Relaxed structures from a DFT study of the Σ17 (223)[1-10] symmetric tilt grain boundary in bcc Nb

They can include metastable forms and reference structures, such as a clean host or a free molecule. Learned potentials proposed many of the starting structures, and made any amorphous part.

One form of the boundary (Nb66), relaxed in r2SCAN:
66
Lattice="4.6718 0 0 2.3359 9.6311 0 0 0 26.573" pbc="T T T"
Nb 5.84 9.622 0.243
Nb 3.504 2.809 0.765
Nb 3.504 5.737 1.053
Nb 3.504 8.566 1.448
Nb 1.168 1.661 1.933
Nb 1.168 4.533 2.274
Nb 5.84 7.45 2.65
Nb 3.504 0.564 3.167
Nb 3.504 3.364 3.497
Nb 3.504 6.28 3.748
Nb 3.504 9.137 4.395
Nb 1.168 2.212 4.77
Nb 5.84 5.091 4.966
Nb 5.84 8.081 5.585
Nb 3.504 1.168 6.058
Nb 3.504 3.9 6.232
Nb 3.504 6.725 6.307
Nb 1.168 0.184 7.337
Nb 1.168 2.888 7.536
Nb 5.84 5.738 7.639
Nb 3.504 7.478 8.704
Nb 3.504 4.687 8.928
Nb 3.504 2.003 8.958
Nb 5.84 8.968 9.278
Nb 5.84 6.18 10.271
Nb 1.168 3.352 10.357
Nb 1.168 0.573 10.469
Nb 3.504 7.374 11.318
Nb 3.504 4.443 11.658
Nb 3.504 1.629 11.857
Nb 5.84 8.554 12.344
Nb 5.84 5.611 12.896
Nb 1.168 2.725 13.119
Nb 1.168 0.009 13.53
Nb 3.504 6.822 14.052
Nb 3.504 3.894 14.339
Nb 3.504 1.065 14.735
Nb 5.84 7.97 15.219
Nb 5.84 5.098 15.56
Nb 1.168 2.181 15.936
Nb 3.504 9.067 16.453
Nb 3.504 6.267 16.784
Nb 3.504 3.351 17.034
Nb 3.504 0.494 17.682
Nb 5.84 7.419 18.056
Nb 1.168 4.54 18.253
Nb 1.168 1.55 18.871
Nb 3.504 8.463 19.345
Nb 3.504 5.731 19.519
Nb 3.504 2.906 19.593
Nb 5.84 9.448 20.623
Nb 5.84 6.743 20.823
Nb 1.168 3.893 20.925
Nb 3.504 2.153 21.99
Nb 3.504 4.944 22.214
Nb 3.504 7.628 22.244
Nb 1.168 0.663 22.565
Nb 1.168 3.451 23.558
Nb 5.84 6.279 23.644
Nb 5.84 9.058 23.756
Nb 3.504 2.257 24.605
Nb 3.504 5.188 24.945
Nb 3.504 8.002 25.143
Nb 1.168 1.077 25.631
Nb 1.168 4.02 26.183
Nb 5.84 6.906 26.406

One form of the boundary (Nb134), relaxed in r2SCAN:
134
Lattice="9.3435 0 0 -2.3359 9.6311 0 0 0 26.9724" pbc="T T T"
Nb 1.207 9.461 0.228
Nb 5.833 9.469 0.244
Nb 3.521 2.705 0.754
Nb 8.184 2.695 0.775
Nb 3.513 5.609 1.041
Nb -1.145 5.597 1.057
Nb -1.129 8.364 1.435
Nb 3.499 8.418 1.424
Nb 1.194 1.521 1.936
Nb 5.839 1.533 1.933
Nb 1.182 4.409 2.286
Nb 5.854 4.389 2.268
Nb 1.185 7.287 2.639
Nb 5.858 7.271 2.573
Nb 3.515 0.404 3.127
Nb 8.19 0.45 3.113
Nb 3.503 3.221 3.498
Nb 8.201 3.214 3.515
Nb -1.112 6.1 3.786
Nb 3.482 6.123 3.767
Nb -1.092 8.959 4.342
Nb 3.459 8.988 4.341
Nb 1.194 2.074 4.779
Nb 5.83 2.088 4.757
Nb 5.852 4.885 4.965
Nb 1.183 4.967 5.052
Nb 5.866 7.766 5.212
Nb 1.186 7.89 5.627
Nb 8.185 1.031 5.962
Nb 3.503 1.059 6.044
Nb 3.482 3.778 6.28
Nb 8.206 3.763 6.293
Nb 3.549 6.613 6.42
Nb -1.18 6.604 6.467
Nb 1.282 0.026 7.314
Nb 5.733 0.054 7.344
Nb 1.162 2.73 7.585
Nb 5.841 2.739 7.581
Nb 5.861 5.457 7.726
Nb 1.148 5.574 7.735
Nb 5.86 8.291 7.692
Nb 8.168 1.657 8.833
Nb 3.474 7.361 8.933
Nb 3.489 1.927 8.998
Nb 8.175 4.427 9.027
Nb 3.484 4.559 9.025
Nb -1.161 7.312 9.004
Nb 1.146 8.95 9.447
Nb 5.808 8.933 10.12
Nb 1.128 3.394 10.437
Nb 1.149 6.178 10.376
Nb 5.825 6.165 10.407
Nb 5.844 3.441 10.455
Nb 1.227 0.666 10.636
Nb 5.744 0.678 10.64
Nb -1.134 7.505 11.597
Nb 3.438 7.457 11.562
Nb 3.485 4.564 11.832
Nb 8.159 4.659 11.841
Nb 8.15 1.875 11.915
Nb 3.489 1.776 11.989
Nb 1.168 8.665 12.542
Nb 5.808 8.653 12.681
Nb 1.163 5.737 13.067
Nb 5.814 5.736 13.08
Nb 1.151 2.878 13.281
Nb 5.822 2.892 13.277
Nb 1.175 0.162 13.73
Nb 5.801 0.17 13.714
Nb 3.486 6.926 14.24
Nb -1.177 6.936 14.261
Nb 3.494 4.022 14.527
Nb 8.153 4.034 14.543
Nb 3.509 1.213 14.911
Nb 8.137 1.267 14.921
Nb 1.168 8.098 15.419
Nb 5.814 8.11 15.422
Nb 1.154 5.242 15.754
Nb 5.825 5.222 15.772
Nb 5.822 2.344 16.125
Nb 1.15 2.36 16.059
Nb -1.182 9.181 16.599
Nb 3.493 9.227 16.613
Nb -1.193 6.417 17.001
Nb 3.505 6.41 16.985
Nb 3.526 3.509 17.254
Nb 8.119 3.531 17.272
Nb 3.549 0.643 17.827
Nb 8.1 0.672 17.828
Nb 1.178 7.544 18.243
Nb 5.814 7.557 18.265
Nb 1.156 4.746 18.451
Nb 5.825 4.664 18.539
Nb 1.141 1.865 18.698
Nb 5.822 1.741 19.113
Nb -1.178 8.6 19.448
Nb 3.505 8.572 19.53
Nb -1.198 5.868 19.779
Nb 3.526 5.853 19.766
Nb 3.458 3.018 19.906
Nb 8.187 3.027 19.954
Nb 1.275 9.577 20.831
Nb 5.726 9.605 20.8
Nb 1.167 6.892 21.067
Nb 5.846 6.901 21.071
Nb 1.148 1.341 21.178
Nb 5.859 4.057 21.221
Nb 1.146 4.174 21.213
Nb -1.161 7.974 22.32
Nb 3.534 2.27 22.419
Nb 8.169 2.319 22.49
Nb 3.523 5.073 22.511
Nb -1.167 5.204 22.513
Nb 3.518 7.704 22.484
Nb 5.862 0.681 22.933
Nb 1.199 0.698 23.606
Nb 1.183 3.466 23.893
Nb 5.858 3.453 23.863
Nb 1.164 6.19 23.941
Nb 5.879 6.237 23.924
Nb 1.263 8.954 24.127
Nb 5.781 8.965 24.122
Nb 3.57 2.174 25.048
Nb 8.141 2.126 25.083
Nb -1.152 4.972 25.327
Nb 3.523 5.067 25.318
Nb -1.143 7.756 25.402
Nb 3.518 7.855 25.475
Nb 5.84 0.966 26.028
Nb 1.199 0.978 26.167
Nb 1.193 3.895 26.566
Nb 5.845 3.894 26.554
Nb 1.185 6.739 26.763
Nb 5.856 6.753 26.768

One form of the boundary (Nb130), relaxed in r2SCAN:
130
Lattice="9.3435 0 0 -2.3359 9.6311 0 0 0 26.2436" pbc="T T T"
Nb 3.506 0.116 0.07
Nb 8.173 0.079 0.064
Nb 3.505 2.885 0.587
Nb 8.172 2.887 0.608
Nb -1.165 5.81 0.909
Nb 3.505 5.813 0.911
Nb 3.496 8.647 1.257
Nb -1.156 8.661 1.277
Nb 1.193 1.756 1.767
Nb 5.813 1.764 1.762
Nb 1.197 4.622 2.124
Nb 5.815 4.64 2.121
Nb 1.207 7.513 2.478
Nb 5.809 7.537 2.47
Nb 3.512 0.645 2.989
Nb 8.17 0.642 2.973
Nb 8.177 3.44 3.311
Nb 3.503 3.494 3.367
Nb -1.164 6.34 3.569
Nb 3.507 6.404 3.693
Nb -1.162 9.199 4.186
Nb 3.503 9.161 4.192
Nb 1.187 2.288 4.596
Nb 5.818 2.309 4.576
Nb 1.208 5.201 4.816
Nb 5.802 5.213 4.809
Nb 1.225 8.121 5.404
Nb 5.791 8.138 5.411
Nb 3.522 1.2 5.844
Nb 8.156 1.209 5.83
Nb 8.171 3.964 6.01
Nb 3.505 4.059 6.078
Nb -1.166 6.799 6.098
Nb 3.507 7.058 6.651
Nb 1.172 0.177 7.062
Nb 5.836 0.208 7.121
Nb 1.183 2.917 7.317
Nb 5.818 2.908 7.327
Nb 1.143 5.775 7.432
Nb 5.864 5.788 7.43
Nb -1.169 7.527 8.507
Nb 3.483 1.889 8.681
Nb 8.187 1.916 8.688
Nb 3.503 4.735 8.696
Nb 8.171 4.665 8.696
Nb 1.322 8.823 8.762
Nb 5.691 8.852 8.762
Nb 1.167 6.097 9.965
Nb 5.834 6.107 9.969
Nb 1.167 0.492 10.148
Nb 1.171 3.251 10.087
Nb 5.829 3.269 10.09
Nb 5.838 0.539 10.176
Nb 3.504 7.354 10.756
Nb -1.167 7.281 11.057
Nb 3.501 4.397 11.328
Nb 8.173 4.372 11.392
Nb 3.51 1.53 11.533
Nb 8.168 1.541 11.557
Nb 1.233 8.446 11.981
Nb 5.779 8.462 11.976
Nb 1.2 5.546 12.568
Nb 5.804 5.566 12.568
Nb 1.177 2.632 12.801
Nb 5.825 2.657 12.81
Nb 3.502 9.515 13.191
Nb -1.165 9.552 13.186
Nb -1.165 6.744 13.729
Nb 3.503 6.746 13.709
Nb 3.502 3.818 14.032
Nb 8.172 3.821 14.031
Nb 3.512 0.984 14.379
Nb 8.163 0.97 14.398
Nb 1.195 7.867 14.884
Nb 5.815 7.875 14.889
Nb 1.193 4.991 15.243
Nb 5.811 5.009 15.245
Nb 1.199 2.094 15.592
Nb 5.801 2.118 15.599
Nb -1.163 8.989 16.095
Nb 3.496 8.986 16.111
Nb -1.169 6.191 16.433
Nb 3.505 6.137 16.488
Nb 8.172 3.291 16.69
Nb 3.501 3.227 16.815
Nb 8.17 0.432 17.308
Nb 3.505 0.47 17.314
Nb 1.189 7.322 17.697
Nb 5.821 7.343 17.718
Nb 1.206 4.418 17.931
Nb 5.799 4.43 17.938
Nb 1.217 1.493 18.533
Nb 5.783 1.51 18.526
Nb -1.148 8.423 18.952
Nb 3.485 8.431 18.966
Nb -1.164 5.667 19.132
Nb 8.174 2.832 19.22
Nb 3.502 5.572 19.199
Nb 3.501 2.573 19.773
Nb 1.172 9.423 20.242
Nb 5.836 9.454 20.184
Nb 1.19 6.723 20.449
Nb 5.825 6.714 20.439
Nb 1.144 3.843 20.552
Nb 5.865 3.856 20.554
Nb 8.177 2.104 21.629
Nb 3.505 4.896 21.818
Nb -1.164 4.967 21.818
Nb -1.179 7.715 21.809
Nb 3.525 7.742 21.802
Nb 1.317 0.779 21.883
Nb 5.686 0.808 21.884
Nb 1.173 3.524 23.091
Nb 5.84 3.534 23.087
Nb 1.179 6.362 23.212
Nb 5.837 6.38 23.208
Nb 1.17 9.092 23.298
Nb 5.841 9.139 23.27
Nb 3.504 2.277 23.878
Nb 8.174 2.35 24.179
Nb 3.506 5.235 24.45
Nb -1.166 5.259 24.513
Nb -1.16 8.09 24.678
Nb 3.498 8.102 24.655
Nb 1.228 1.169 25.098
Nb 5.775 1.185 25.103
Nb 1.204 4.065 25.69
Nb 5.807 4.086 25.689
Nb 1.183 6.974 25.932
Nb 5.83 6.999 25.923

The cleaved cell (Nb66, net moment 0.8 μB), relaxed in r2SCAN:
66
Lattice="4.6718 0 0 2.3359 9.6311 0 0 0 39.573" pbc="T T F"
Nb 3.506 7.651 7.052
Nb 3.506 5.039 7.331
Nb 3.506 2.174 7.787
Nb 5.842 8.922 7.994
Nb 5.842 6.238 8.399
Nb 1.17 3.39 8.776
Nb 1.17 0.469 9.028
Nb 3.506 7.288 9.65
Nb 3.506 4.49 9.943
Nb 3.506 1.685 10.325
Nb 5.842 8.504 10.769
Nb 5.842 5.639 11.24
Nb 1.17 2.779 11.545
Nb 3.506 9.622 11.925
Nb 3.506 6.827 12.397
Nb 3.506 3.964 12.717
Nb 3.506 1.104 13.12
Nb 5.842 7.977 13.58
Nb 5.842 5.136 13.959
Nb 1.17 2.227 14.327
Nb 3.506 9.091 14.804
Nb 3.506 6.281 15.179
Nb 3.506 3.365 15.422
Nb 3.506 0.517 16.053
Nb 5.842 7.448 16.44
Nb 1.17 4.571 16.649
Nb 1.17 1.581 17.271
Nb 3.506 8.492 17.713
Nb 3.506 5.764 17.913
Nb 3.506 2.945 17.967
Nb 5.842 9.484 18.98
Nb 5.842 6.777 19.205
Nb 1.17 3.925 19.316
Nb 3.506 2.177 20.369
Nb 3.506 4.983 20.599
Nb 3.506 7.664 20.619
Nb 1.17 0.682 20.934
Nb 1.17 3.465 21.936
Nb 5.842 6.297 22.018
Nb 5.842 9.069 22.125
Nb 3.506 2.26 22.981
Nb 3.506 5.195 23.318
Nb 3.506 8.005 23.519
Nb 1.17 1.077 24.012
Nb 1.17 4.022 24.536
Nb 5.842 6.905 24.801
Nb 5.842 9.626 25.214
Nb 3.506 2.836 25.677
Nb 3.506 5.739 26.021
Nb 3.506 8.543 26.424
Nb 1.17 1.674 26.883
Nb 1.17 4.543 27.231
Nb 5.842 7.398 27.622
Nb 3.506 0.525 28.07
Nb 3.506 3.361 28.394
Nb 3.506 6.245 28.802
Nb 3.506 9.064 29.276
Nb 1.17 2.225 29.667
Nb 5.842 5.036 29.945
Nb 5.842 7.859 30.537
Nb 3.506 1.13 30.845
Nb 3.506 3.979 31.205
Nb 3.506 6.687 31.568
Nb 3.506 9.569 31.841
Nb 1.17 2.77 32.28
Nb 5.842 5.414 32.521

The cleaved cell (Nb66), relaxed in r2SCAN:
66
Lattice="4.6718 0 0 2.3359 9.6311 0 0 0 39.573" pbc="T T F"
Nb 1.17 0.836 6.865
Nb 3.506 7.806 7.138
Nb 3.506 5.017 7.595
Nb 3.506 2.111 7.811
Nb 5.842 9.03 8.181
Nb 5.842 6.213 8.602
Nb 1.17 3.285 8.853
Nb 1.17 0.462 9.43
Nb 3.506 7.301 9.775
Nb 3.506 4.505 10.139
Nb 3.506 1.68 10.56
Nb 5.842 8.454 11.023
Nb 5.842 5.611 11.391
Nb 1.17 2.794 11.73
Nb 3.506 9.61 12.165
Nb 3.506 6.811 12.576
Nb 3.506 3.954 12.918
Nb 3.506 1.089 13.353
Nb 5.842 7.961 13.822
Nb 5.842 5.113 14.129
Nb 1.17 2.212 14.543
Nb 3.506 9.061 15.039
Nb 3.506 6.24 15.368
Nb 3.506 3.353 15.646
Nb 3.506 0.505 16.264
Nb 5.842 7.422 16.646
Nb 1.17 4.547 16.859
Nb 1.17 1.563 17.471
Nb 3.506 8.468 17.925
Nb 3.506 5.738 18.113
Nb 3.506 2.915 18.192
Nb 5.842 9.463 19.202
Nb 5.842 6.755 19.409
Nb 1.17 3.902 19.529
Nb 3.506 2.153 20.595
Nb 3.506 4.956 20.8
Nb 3.506 7.64 20.828
Nb 1.17 0.66 21.16
Nb 1.17 3.447 22.152
Nb 5.842 6.271 22.216
Nb 5.842 9.039 22.345
Nb 3.506 2.233 23.211
Nb 3.506 5.181 23.52
Nb 3.506 7.986 23.741
Nb 1.17 1.062 24.235
Nb 1.17 3.992 24.744
Nb 5.842 6.89 25.011
Nb 5.842 9.621 25.447
Nb 3.506 2.808 25.917
Nb 3.506 5.723 26.207
Nb 3.506 8.525 26.631
Nb 1.17 1.641 27.106
Nb 1.17 4.558 27.408
Nb 5.842 7.409 27.84
Nb 3.506 0.508 28.352
Nb 3.506 3.328 28.618
Nb 3.506 6.219 28.986
Nb 3.506 9.055 29.604
Nb 1.17 2.254 29.827
Nb 5.842 5.034 30.149
Nb 5.842 7.795 30.653
Nb 3.506 1.09 30.987
Nb 3.506 3.936 31.39
Nb 3.506 6.711 31.691
Nb 1.17 2.81 32.338
Nb 5.842 5.441 32.708
